Relaxed structures: Tc3Si on amorphous HfSiO4

The learned potential PET-MAD made the oxide and the electrode by melting and quenching. DFT then relaxed the atoms toward forces of 0.1 eV/Å.

A periodic stack of oxide and electrode (Hf19O76Si40Tc64), relaxed in r2SCAN:
199
Lattice="10.5 0 0 0 10.5 0 0 0 27.0847" pbc="T T T"
Si 9.581 2.061 0.435
O 1.501 9.556 0.411
O 6.455 7.721 0.541
Hf 8.524 8.803 0.782
O 9.311 7.024 0.882
O 4.442 9.589 0.858
O 3.477 7.048 1.244
O 5.283 5.227 1.427
Hf 5.172 1.16 1.524
Si 5.699 8.793 1.495
O 6.789 10.045 1.546
O 2.985 1.257 1.714
O 2.65 4.546 1.88
Hf 1.062 0.267 2.019
O 9.731 1.88 2.018
Si 3.78 5.685 2.028
O 9.579 9.876 2.093
O 8.12 5.017 2.179
Si 9.017 6.348 2.328
O 6.982 1.994 2.574
O 4.746 2.849 2.602
Hf 6.5 4.014 2.694
Hf 2.815 2.862 2.933
O 8.037 7.618 2.863
O 5.531 8.29 3.015
O 10.358 6.311 3.187
O 1.789 9.409 3.187
Hf 8.359 0.715 3.289
O 3.948 5.958 3.6
O 1.228 1.575 3.662
Si 6.918 8.244 3.906
O 7.396 9.723 4.234
O 6.235 4.685 4.456
Si 1.923 9.06 4.77
O 3.153 2.509 4.873
O 8.935 1.369 4.999
Si 3.38 6.434 5.045
O 3.172 8.043 5.039
O 9.076 5.05 5.076
Hf 0.163 6.403 5.149
O 6.718 7.25 5.138
Si 1.914 1.523 5.202
O 1.978 5.686 5.327
O 0.56 8.342 5.258
O 2.245 10.47 5.524
Si 6.116 5.811 5.62
O 4.576 6.015 6.066
O 0.92 2.135 6.298
Si 8.658 5.105 6.62
Hf 9.572 1.832 6.809
O 7.062 5.354 6.852
O 9.695 6.31 7.062
O 9.006 3.69 7.341
Si 3.826 8.936 8.523
Tc 9.878 10.392 8.841
Tc 10.341 6.765 9.036
Tc 7.924 8.863 9.025
Tc 2.362 7.095 9.205
Tc 3.414 0.677 9.387
Si 7.978 1.26 9.415
Tc 0.956 1.956 9.356
Tc 9.649 3.93 9.357
Si 5.846 10.11 9.541
Si 7.707 6.423 9.747
Tc 1.521 9.455 9.68
Tc 5.773 2.155 9.775
Tc 5.793 4.719 9.813
Tc 5.304 7.485 9.841
Si 1.376 4.778 9.979
Tc 3.36 3.209 10.245
Tc 3.678 5.62 10.903
Tc 9.458 8.497 10.853
Tc 8.131 3.507 11.142
Tc 9.746 0.902 11.224
Si 1.336 7.258 11.246
Tc 3.795 9.094 11.177
Tc 9.635 5.767 11.318
Si 1.914 1.168 11.389
Tc 6.99 8.82 11.46
Tc 4.56 0.953 11.656
Tc 0.294 3.313 11.75
Tc 7.193 1.04 11.907
Tc 5.475 3.463 12.002
Tc 6.897 5.695 12.008
Tc 1.079 9.521 12.156
Si 5.126 7.391 12.419
Tc 2.889 2.945 12.778
Tc 1.695 5.36 12.802
Si 8.428 7.449 12.976
Tc 8.883 9.949 13.333
Tc 2.958 8.005 13.35
Tc 8.819 2.344 13.475
Tc 4.404 5.373 13.48
Tc 0.298 7.286 13.52
Tc 5.539 9.642 13.498
Tc 3.135 0.23 13.622
Tc 0.588 1.213 13.64
Tc 9.053 4.887 13.692
Si 4.665 2.313 14.183
Si 0.795 3.541 14.161
Tc 6.646 4.117 14.221
Tc 6.552 6.973 14.511
Tc 6.866 1.219 14.636
Si 0.516 9.413 14.594
Si 2.59 6.19 15.076
Tc 4.321 8.108 15.44
Tc 3.018 3.891 15.479
Tc 9.111 7.872 15.456
Tc 7.05 9.346 15.55
Tc 9.342 0.506 15.675
Tc 0.159 5.406 15.698
Tc 4.439 0.236 15.818
Tc 1.938 0.27 15.958
Si 8.05 5.521 15.961
Tc 8.214 3.013 16.058
Tc 5.207 5.465 16.118
Tc 1.34 7.834 16.238
Tc 0.438 2.561 16.272
Tc 5.499 2.913 16.419
Tc 6.949 0.796 17.299
Si 2.823 2.248 17.309
Tc 7.074 7.414 17.274
Si 1.738 4.622 17.459
Si 3.665 6.762 17.536
Si 5.515 9.238 17.609
Tc 9.05 9.533 17.604
Tc 9.707 6.826 17.692
Tc 3.034 9.195 17.779
Tc 9.621 4.24 17.888
Tc 6.994 4.878 18
Tc 0.891 0.52 18.118
Si 9.202 1.667 18.051
Tc 4.564 0.998 18.366
Tc 3.99 4.083 18.353
Si 0.68 8.632 18.583
Si 6.242 2.742 18.712
Tc 1.766 6.513 18.827
Tc 1.065 2.857 18.926
O 6.642 6.638 19.193
O 4.013 0.435 20.445
Si 6.317 7.59 20.435
O 6.452 9.217 20.364
O 4.819 4.056 20.922
Hf 3.721 5.781 20.98
O 1.825 6.495 21.017
O 4.819 7.373 21.007
Si 2.76 0.725 21.419
O 1.426 10.342 21.369
O 7.595 3.773 21.566
O 7.33 7.179 21.643
Si 6.012 3.37 21.73
O 9.856 6.879 21.731
O 9.04 9.38 21.668
Hf 5.563 10.327 21.677
O 6.307 1.662 21.812
O 2.426 2.262 21.798
O 0.475 4.449 21.944
Si 0.676 6.038 22.049
Si 8.678 7.869 22.11
O 9.936 1.827 22.389
Hf 10.437 10.342 22.644
O 3.617 0.059 22.784
Hf 8.155 2.542 22.982
O 3.528 5.611 22.953
Hf 1.086 2.999 23.099
O 6.236 9.325 23.3
O 5.92 3.566 23.359
O 1.019 6.409 23.606
O 8.562 8.036 23.772
O 0.58 9.063 24.038
O 1.527 1.048 24.084
Si 3.115 0.552 24.279
O 9.052 3.619 24.334
Si 7.061 8.482 24.391
O 9.415 0.492 24.573
O 7.109 1.618 24.635
O 1.803 3.962 24.612
O 4.038 1.747 24.716
Hf 2.801 5.677 24.722
O 6.593 7.097 24.984
Hf 10.389 7.343 25.075
Hf 5.457 3 25.243
Si 8.04 0.559 25.43
O 2.864 9.898 25.381
O 9.254 5.846 25.573
O 7.347 9.578 25.625
Si 8.651 4.388 25.72
O 4.394 4.645 25.704
O 4.13 7.164 25.69
Hf 0.733 10.324 25.743
O 7.019 4.454 25.974
O 1.606 7.071 26.017
O 9.799 8.941 26.294
Hf 5.695 6.113 26.429
O 8.416 1.021 26.94
O 9.297 3.531 26.947
Hf 3.008 8.321 26.92
O 0.478 1.41 26.98
O 5.581 2.034 27.025

A periodic stack of oxide and electrode (Hf19O76Si40Tc64), relaxed in r2SCAN:
199
Lattice="10.5 0 0 0 10.5 0 0 0 27.1325" pbc="T T T"
Hf 10.306 4.308 0.02
O 5.56 0.376 0.303
O 1.76 3.931 0.285
O 2.948 9.933 0.258
O 9.214 0.59 0.399
O 4.21 4.855 0.409
O 2.141 7.111 0.37
O 3.818 2.211 0.848
O 7.98 8.46 0.883
Hf 6.154 9.015 0.916
Si 3.182 3.755 0.978
Hf 1.591 8.932 1.203
Hf 9.063 6.959 1.478
O 10.206 2.733 1.598
Si 10.011 1.14 1.687
O 6.43 3.441 1.77
Hf 5.551 1.745 1.902
O 0.884 0.327 1.997
O 10.09 5.163 1.963
O 7.432 5.951 1.998
O 6.809 0.157 2.464
O 5.14 8.373 2.492
O 3.147 3.969 2.573
O 10.478 8.069 2.592
Si 6.936 4.637 2.781
O 9.189 1.001 3.086
O 2.821 9.514 3.09
Hf 10.09 3.826 3.474
Si 7.945 0.076 3.622
O 8.152 3.941 3.587
O 4.891 1.778 3.748
Si 4.155 8.714 3.672
O 5.74 5.047 3.815
O 8.405 9.038 3.852
O 1.517 2.492 4.01
Si 2.465 3.877 4.01
Hf 1.671 0.414 4.079
Si 9.928 8.488 4.11
O 1.331 5.029 4.173
O 3.568 7.445 4.491
O 0.277 9.734 4.665
O 4.883 9.672 4.794
O 7.497 0.797 4.984
O 3.627 4.003 5.112
O 9.921 7.202 5.055
Si 5.125 4.683 5.268
Hf 5.849 1.683 5.44
O 9.995 4.051 5.512
O 2.665 0.101 5.726
O 6.034 3.545 5.957
Hf 0.453 5.804 6.027
Si 3.701 7.054 6.081
O 4.945 6.017 6.18
Si 4.037 9.914 6.197
O 2.32 6.395 6.541
O 4.93 0.597 6.876
O 3.962 8.461 6.892
Tc 10.27 3.612 7.488
Si 2.095 3.294 8.127
Si 0.351 1.566 8.562
Tc 1.702 5.684 8.725
Tc 4.741 1.484 8.787
Si 9.57 5.342 8.831
Si 0.023 7.756 8.838
Tc 8.691 2.864 9.448
Tc 1.033 9.929 9.497
Si 8.546 9.375 9.72
Si 6.227 3.094 9.764
Tc 2.5 1.512 9.883
Tc 3.728 3.871 9.884
Tc 4.197 6.43 9.873
Tc 4.122 9.787 9.897
Tc 6.522 5.525 9.975
Si 2.304 7.942 10.02
Tc 6.672 0.553 10.071
Tc 0.717 3.558 10.277
Tc 8.636 7.024 10.325
Tc 6.232 8.349 10.265
Tc 9.526 0.878 10.594
Tc 0.582 6.166 10.823
Tc 8.939 4.539 11.225
Tc 0.146 8.787 11.496
Tc 4.749 2.064 11.634
Tc 4.185 7.931 11.831
Tc 2.65 10.041 11.85
Tc 7.527 1.994 12.006
Tc 5.913 4.352 12.038
Tc 3.13 5.31 11.969
Tc 2.274 2.666 12.103
Si 6.632 6.793 12.124
Tc 8.004 9.007 12.231
Tc 5.542 10.285 12.253
Si 9.38 6.711 12.749
Tc 9.983 2.522 12.798
Tc 1.762 7.395 12.831
Si 9.848 0.106 12.907
Tc 0.751 4.74 12.881
Tc 8.148 4.383 13.524
Si 3.995 3.708 13.705
Tc 4.664 6.34 13.742
Tc 3.686 1.116 13.834
Si 6.161 8.669 13.923
Tc 6.057 2.24 14.125
Tc 1.443 9.802 14.152
Tc 7.754 0.217 14.297
Tc 3.837 9.072 14.276
Tc 9.728 8.569 14.44
Si 1.618 2.216 14.481
Tc 7.46 6.74 14.458
Tc 0.082 6.221 14.958
Si 8.279 2.5 15.108
Tc 5.954 4.696 15.121
Tc 10.392 3.736 15.212
Tc 10.118 0.84 15.269
Tc 2.422 4.782 15.266
Tc 2.45 7.373 15.336
Tc 5.447 0.174 15.599
Tc 7.451 8.827 16.002
Tc 4.128 2.635 16.116
Tc 5.299 7.328 16.089
Tc 2.43 0.493 16.221
Tc 8.134 4.899 16.297
Si 9.136 7.142 16.657
Tc 0.659 8.887 16.705
Tc 1.374 2.641 17.022
Tc 6.601 2.696 16.974
Tc 8.032 0.641 17.106
Tc 3.502 9.007 17.093
Si 0.351 5.004 17.398
Tc 9.354 2.857 17.452
Tc 5.285 5.088 17.462
Si 0.047 0.59 17.625
Tc 2.583 6.54 17.645
Si 4.662 0.817 17.783
Si 3.049 4.129 17.889
Tc 6.034 9.323 17.971
Tc 7.247 6.808 18.112
Si 8.609 9.018 18.26
Tc 0.43 7.232 18.431
Si 4.768 7.297 18.545
Tc 4.984 2.953 18.844
Tc 7.458 4.395 18.754
O 0.754 0.776 20.242
O 1.082 8.475 20.161
O 0.184 3.41 20.759
O 8.291 4.501 20.814
O 5.187 2.594 20.948
O 10.469 6.131 20.851
Si 0.665 9.838 20.948
Si 0.939 2.077 21.239
O 2.536 2.367 21.275
Si 9.838 4.703 21.282
O 9.692 9.392 21.527
Hf 6.426 4.108 21.563
Si 3.986 2.012 21.88
Hf 1.079 7.426 21.975
O 4.117 0.427 22.119
O 5.198 5.508 22.063
O 3.11 7.771 22.136
O 1.596 9.648 22.298
O 0.312 1.465 22.613
O 9.945 4.706 22.928
O 1.873 5.698 22.862
O 4.224 2.882 23.234
Hf 3.89 6.316 23.23
Hf 9.024 9.264 23.337
Hf 3.506 9.511 23.284
O 7.398 10.442 23.319
O 7.176 3.776 23.362
O 7.82 7.687 23.482
O 1.563 3.305 23.743
Si 0.859 4.714 23.726
O 0.115 7.848 23.788
O 5.098 7.994 23.775
Hf 1.1 1.499 24.425
Si 6.566 7.693 24.494
O 5.079 0.206 24.726
O 2.481 10.495 24.702
Si 6.695 0.048 24.753
O 9.847 0.04 24.819
Si 4.005 3.337 24.771
O 3.778 4.956 24.814
O 2.741 7.368 24.921
Hf 6.96 4.257 25.219
O 0.657 5.247 25.239
O 6.398 6.21 25.158
O 2.923 2.344 25.483
O 6.912 9.034 25.456
O 7.591 1.152 25.602
O 5.39 3.07 25.586
Hf 0.783 7.347 25.688
O 10.296 2.233 25.844
Si 9.18 1.016 25.968
Hf 3.869 0.736 26.342
O 8.457 3.997 26.392
Hf 3.767 6.489 26.536
O 0.364 8.892 26.841
O 9.836 6.387 26.89
O 5.055 7.824 26.932

A periodic stack of oxide and electrode (Hf19O76Si40Tc64), relaxed in r2SCAN:
199
Lattice="10.5 0 0 0 10.5 0 0 0 26.7083" pbc="T T T"
O 5.483 2.34 0.035
Hf 7.497 2.021 0.162
Hf 0.652 2.237 0.392
O 2.861 5.358 0.487
Hf 10.082 6.731 0.68
O 0.966 8.086 0.714
Si 1.829 9.446 0.697
O 7.647 10.25 0.724
O 9.327 2.068 1.058
O 4.889 7.28 1.238
O 8.431 7.505 1.199
Si 4.73 8.891 1.293
O 0.886 0.143 1.38
O 3.189 9.263 1.538
O 1.844 2.611 2.008
O 10.393 5.259 1.988
Hf 3.915 5.809 2.02
O 7.091 2.827 2.089
O 4.332 3.638 2.312
Hf 7.775 8.928 2.473
O 5.69 9.42 2.476
Si 3.135 2.556 2.915
Si 5.885 3.556 2.895
O 6.05 5.213 2.922
O 9.625 9.323 2.879
Si 0.272 10.424 2.959
O 3.997 1.233 3.156
O 2.767 6.541 3.405
O 10.149 1.264 3.581
Si 10.128 5.22 3.58
O 1.52 9.81 3.72
O 7.355 0.273 3.817
Hf 8.326 1.964 3.752
O 8.518 5.061 3.775
O 7.282 7.478 3.776
Si 7.14 5.928 4.048
O 0.232 6.587 4.208
Hf 5.243 0.141 4.253
O 6.078 2.814 4.306
O 2.859 3.238 4.354
O 0.332 3.987 4.407
O 3.938 9.189 4.508
Si 1.787 6.696 4.71
Si 2.442 9.492 5.016
Si 1.725 3.901 5.301
O 6.561 5.458 5.456
O 8.368 2.679 5.58
O 1.849 8.053 5.592
O 2.127 5.426 5.654
O 2.288 0.204 6.031
O 5.037 0.539 6.154
Hf 6.62 3.655 6.265
O 1.783 2.97 6.617
O 4.802 3.106 6.881
Hf 3.45 1.554 6.991
Tc 9.592 3.273 7.254
Tc 10.417 7.821 7.622
Si 9.844 5.551 7.941
Si 5.834 7.806 8.338
Tc 5.096 10.323 8.556
Tc 1.637 3.306 8.709
Tc 7.772 4.031 8.744
Si 7.323 0.876 8.763
Tc 5.657 2.802 8.815
Tc 9.031 9.495 8.847
Si 2.638 9.729 8.899
Tc 9.581 1.698 8.999
Tc 7.992 7.026 9.002
Tc 5.605 5.595 9.49
Tc 1.052 7.72 9.516
Tc 2.239 5.474 9.696
Tc 3.847 7.741 9.792
Tc 2.975 1.508 9.932
Tc 10.239 4.198 10.05
Tc 6.687 9.238 10.196
Tc 0.608 10.145 10.243
Si 4.187 3.67 10.473
Si 7.979 2.657 10.741
Tc 5.854 1.329 10.837
Si 8.129 5.381 10.807
Tc 9.198 8.159 11.012
Tc 4.047 9.906 11.001
Tc 8.423 0.276 11.268
Tc 0.027 1.981 11.316
Tc 0.11 6.126 11.436
Tc 6.42 7.071 11.486
Tc 2.05 3.652 11.6
Tc 3.924 5.842 11.588
Tc 6.216 4.101 11.981
Tc 2.254 8.23 12.198
Tc 1.873 0.801 12.486
Tc 4.2 2.033 12.491
Tc 9.038 3.687 12.676
Si 0.171 9.544 12.652
Si 4.564 7.961 12.783
Tc 6.209 9.834 12.779
Si 1.875 5.742 13.026
Tc 8.333 6.321 13.024
Tc 7.05 1.96 13.326
Tc 8.375 8.827 13.348
Si 3.779 10.182 13.378
Tc 9.628 1.098 13.558
Si 5.406 5.684 13.608
Tc 0.922 3.184 13.864
Tc 3.519 4.182 13.886
Tc 0.367 7.385 14.01
Si 9.847 5.047 14.5
Tc 6.344 7.594 14.585
Tc 7.366 4.551 14.663
Si 5.396 2.992 14.778
Tc 3.212 7.095 14.789
Si 7.56 0.132 14.863
Tc 3.312 1.517 14.903
Tc 1.97 9.374 14.915
Tc 9.89 9.493 15.312
Tc 0.833 1.216 15.442
Tc 8.891 2.646 15.447
Tc 4.81 9.577 15.4
Tc 1.471 5.13 15.497
Tc 8.781 7.086 15.591
Tc 4.898 5.184 16.067
Tc 5.936 1.226 16.394
Tc 3.164 3.495 16.515
Tc 0.832 7.469 16.565
Si 5.2 7.524 16.832
Tc 7.27 9.146 16.805
Si 7.046 5.869 16.905
Tc 9.648 4.84 16.964
Tc 6.869 3.318 17.053
Si 3.454 0.761 17.175
Tc 8.901 0.891 17.206
Tc 3.12 8.725 17.177
Si 3.052 6.241 17.282
Tc 1.059 10.213 17.43
Si 0.543 2.344 17.516
Si 9.536 8.848 17.668
Tc 1.325 4.575 17.942
Tc 5.365 9.823 18.029
Tc 8.794 6.627 18.238
Tc 8.797 2.985 18.47
O 1.126 5.184 19.966
O 0.498 8.258 20.18
O 5.696 9.561 20.342
O 9.363 6.336 20.444
Si 0.472 6.638 20.388
O 8.465 9.356 20.546
O 2.888 10.492 20.569
O 8.841 3.403 20.74
O 0.25 0.149 21.015
O 1.714 2.422 21.029
Si 7.038 8.89 21.132
Si 10.008 9.205 21.093
Si 4.156 9.579 21.07
O 6.217 4.734 21.242
Si 1.697 0.838 21.293
O 3.78 8.041 21.293
O 6.963 7.31 21.508
Hf 7.996 5.336 21.593
Hf 1.388 4.232 21.844
O 1.304 6.579 21.858
O 3.259 4.898 22.036
Si 8.661 2.53 22.113
O 7.77 1.226 22.201
O 5.304 2.312 22.47
O 4.42 10.318 22.498
O 9.871 8.511 22.566
Hf 5.005 4.189 22.659
O 6.805 9.384 22.692
O 10.114 2.239 22.828
Hf 3.347 6.952 22.898
O 1.797 0.712 23.015
O 10.288 5.076 22.988
O 8.01 3.706 23.079
Hf 6.115 0.779 23.265
O 5.133 6.064 23.499
O 1.942 8.438 23.549
O 7.938 6.121 23.626
Hf 0.359 7.151 23.624
O 1.736 3.242 23.728
Hf 6.49 7.563 23.676
Si 0.859 1.867 23.808
O 4.483 8.318 24.108
Hf 3.204 9.864 24.236
O 2.082 6.038 24.317
Hf 9.091 4.673 24.635
O 4.4 1.031 24.717
O 4.305 3.751 24.766
O 7.024 0.63 25.191
O 0.396 1.39 25.247
O 7.228 8.45 25.298
O 9.888 6.481 25.384
Hf 2.367 4.456 25.487
Si 4.291 2.353 25.675
O 7.994 3.568 25.809
O 2.242 9.912 25.942
O 0.415 4.034 26.019
Si 6.818 9.76 26.118
O 2.77 2.498 26.26
O 5.261 9.554 26.606

A periodic stack of oxide and electrode (Hf19O76Si40Tc64), relaxed in r2SCAN:
199
Lattice="10.5 0 0 0 10.5 0 0 0 26.4099" pbc="T T T"
O 9.476 6.834 0.098
O 8.82 2.042 0.221
Hf 4.348 2.212 0.169
O 3.474 0.114 0.361
O 0.59 0.732 0.413
Si 10.426 2.221 0.358
O 6.199 2.48 0.707
O 7.077 7.753 0.721
O 1.56 5.32 0.801
O 8.037 4.462 0.853
Si 7.715 2.912 1.044
Hf 0.594 7.077 1.055
O 9.718 9.124 1.123
O 1.607 9.123 1.626
O 3.235 2.606 1.716
O 0.321 2.994 1.735
Si 0.284 10.22 1.654
O 3.814 5.712 1.817
Hf 8.146 6.222 1.79
Si 3.139 9.824 1.778
O 4.302 8.765 2.031
Hf 2.118 4.061 2.275
O 8.028 2.342 2.603
O 10.019 6.305 2.626
O 6.752 10.376 2.688
O 2.895 0.271 3.044
O 10.415 0.527 2.962
O 7.205 5.191 3.231
O 7.657 7.78 3.273
Si 7.073 1.249 3.423
Si 3.726 6.058 3.428
Hf 5.701 8.792 3.467
O 2.096 6.352 3.608
Hf 10.066 2.403 3.833
O 5.75 1.979 3.886
O 1.057 3.875 3.928
O 3.778 4.481 3.937
O 4.83 7.013 4.021
O 9.173 4.202 4.644
Si 3.239 0.149 4.656
O 8.134 1.04 4.701
Si 7.694 4.917 4.737
Hf 0.389 5.823 4.682
Si 8.33 7.821 4.745
O 4.677 9.893 4.721
O 9.951 8.011 4.859
Hf 4.844 3.248 5.079
O 3.269 1.705 5.163
O 8.128 6.364 5.438
O 7.421 9.058 5.371
O 2.106 9.761 5.412
O 0.404 1.879 5.46
O 6.55 4.172 5.588
Si 7.941 0.018 5.997
O 1.081 4.839 6.242
Hf 1.852 2.926 6.353
Hf 0.613 8.919 6.357
O 9.389 10.146 6.598
O 3.856 3.554 6.758
O 6.891 0.664 7.008
Tc 1.236 6.273 7.708
Si 6.453 1.593 8.379
Tc 4.113 2.278 8.435
Si 6.309 6.516 8.391
Tc 1.342 1.204 8.538
Tc 6.032 4.1 8.52
Tc 9.902 10.418 8.637
Si 3.111 7.23 8.724
Si 3.519 10.426 8.816
Tc 5.092 8.521 9.023
Tc 8.285 7.843 9.141
Tc 0.203 8.047 9.141
Tc 1.078 3.568 9.217
Si 9.995 5.463 9.235
Tc 8.261 3.32 9.286
Si 3.244 4.474 9.402
Si 7.169 9.773 9.794
Tc 7.679 5.472 10.178
Tc 4.809 6.048 10.303
Si 1.324 10.087 10.395
Si 10.19 1.733 10.486
Tc 5.155 0.386 10.623
Tc 7.593 1.464 10.634
Tc 1.646 6.176 10.596
Tc 2.71 1.797 10.664
Tc 4.898 3.185 10.764
Tc 3.639 8.253 11.068
Tc 9.355 9.786 11.196
Tc 9.614 7.03 11.255
Tc 10.113 4.191 11.471
Tc 7.12 8.028 11.592
Tc 2.349 4.119 11.799
Si 6.024 4.908 12.049
Tc 1.159 8.407 12.015
Si 7.946 3.532 12.071
Tc 2.828 0.008 12.428
Si 5.046 9.353 12.671
Tc 9.166 1.524 12.845
Tc 1.066 2.1 12.845
Si 2.792 6.514 12.75
Tc 7.226 10.327 12.848
Tc 6.086 2.305 12.88
Tc 8.066 5.907 12.898
Tc 5.199 6.951 13.007
Si 3.673 2.192 13.07
Tc 0.347 5.869 13.376
Tc 4.167 4.542 13.535
Tc 9.183 8.216 13.475
Tc 0.561 10.214 13.789
Tc 9.512 3.812 14.165
Tc 3.042 8.559 14.243
Tc 5.025 0.346 14.584
Tc 6.877 8.072 14.574
Tc 1.955 3.598 14.655
Tc 6.749 4.438 14.67
Si 8.754 10.342 14.784
Tc 2.499 0.881 14.933
Si 0.609 8.015 15.002
Tc 7.326 1.865 15.111
Tc 2.151 6.176 15.21
Tc 10.401 1.814 15.416
Tc 8.713 6.148 15.355
Tc 4.722 2.8 15.457
Tc 4.728 6.236 15.509
Si 4.835 8.701 15.849
Tc 0.361 4.628 16.326
Tc 8.956 8.569 16.404
Tc 1.179 10.017 16.55
Tc 6.73 10.09 16.641
Tc 8.403 3.603 16.681
Tc 2.193 2.485 17.011
Tc 2.743 8.204 16.976
Tc 4.081 0.712 17.067
Tc 8.901 0.763 17.12
Tc 6.76 7.382 17.08
Tc 6.142 4.801 17.16
Tc 0.407 7.038 17.243
Tc 6.447 2.062 17.457
Tc 2.908 5.055 17.467
Si 8.624 5.941 17.764
Si 10.423 2.593 17.912
Si 4.349 3.142 18.111
Si 4.534 6.697 18.114
Tc 4.784 9.163 18.206
Tc 0.987 4.713 18.771
O 0.144 8.543 19.217
O 8.21 9.904 19.704
O 6.521 1.48 19.809
O 4.467 3.12 19.944
Si 9.705 9.554 20.147
Si 6.97 0.082 20.515
O 0.692 6.131 20.505
Si 0.726 7.722 20.545
O 5.642 9.573 20.517
Si 5.852 2.669 20.739
O 1.429 3.735 20.708
O 0.023 0.231 20.834
O 7.037 3.72 21.053
O 1.87 8.526 21.281
O 9.777 8.312 21.368
Hf 3.072 2.977 21.597
O 2.711 1.024 21.873
O 4.635 7.36 21.86
Si 5.58 8.665 21.913
O 7.413 0.435 22.015
O 7.098 8.176 22.049
O 5.181 2.192 22.135
O 3.684 4.85 22.052
Hf 0.542 4.873 22.179
Hf 1.351 10.291 22.262
O 9.052 5.705 22.528
Si 4.563 5.976 22.732
Hf 7.6 4.229 22.841
O 9.774 3.403 23.038
Hf 8.653 7.59 23.016
O 5.138 9.665 23.139
O 1.728 3.427 23.233
O 6.036 5.46 23.155
O 1.088 6.507 23.294
O 0.512 1 23.644
Hf 6.514 0.995 23.723
Si 0.446 2.578 23.864
O 2.358 8.971 23.863
O 7.252 2.761 24.05
O 3.612 6.491 24.06
Si 2.153 7.344 24.142
O 9.687 8.692 24.285
O 7.372 7.467 24.698
O 4.717 1.145 24.798
Hf 3.983 9.793 24.853
O 7.41 10.325 25.081
O 0.465 2.956 25.441
O 4.985 8.367 25.622
O 3.669 3.83 25.711
O 2.036 7.271 25.77
Si 6.19 7.298 25.831
Hf 8.542 8.899 25.864
O 5.52 5.885 26.054
Hf 3.533 5.678 26.218
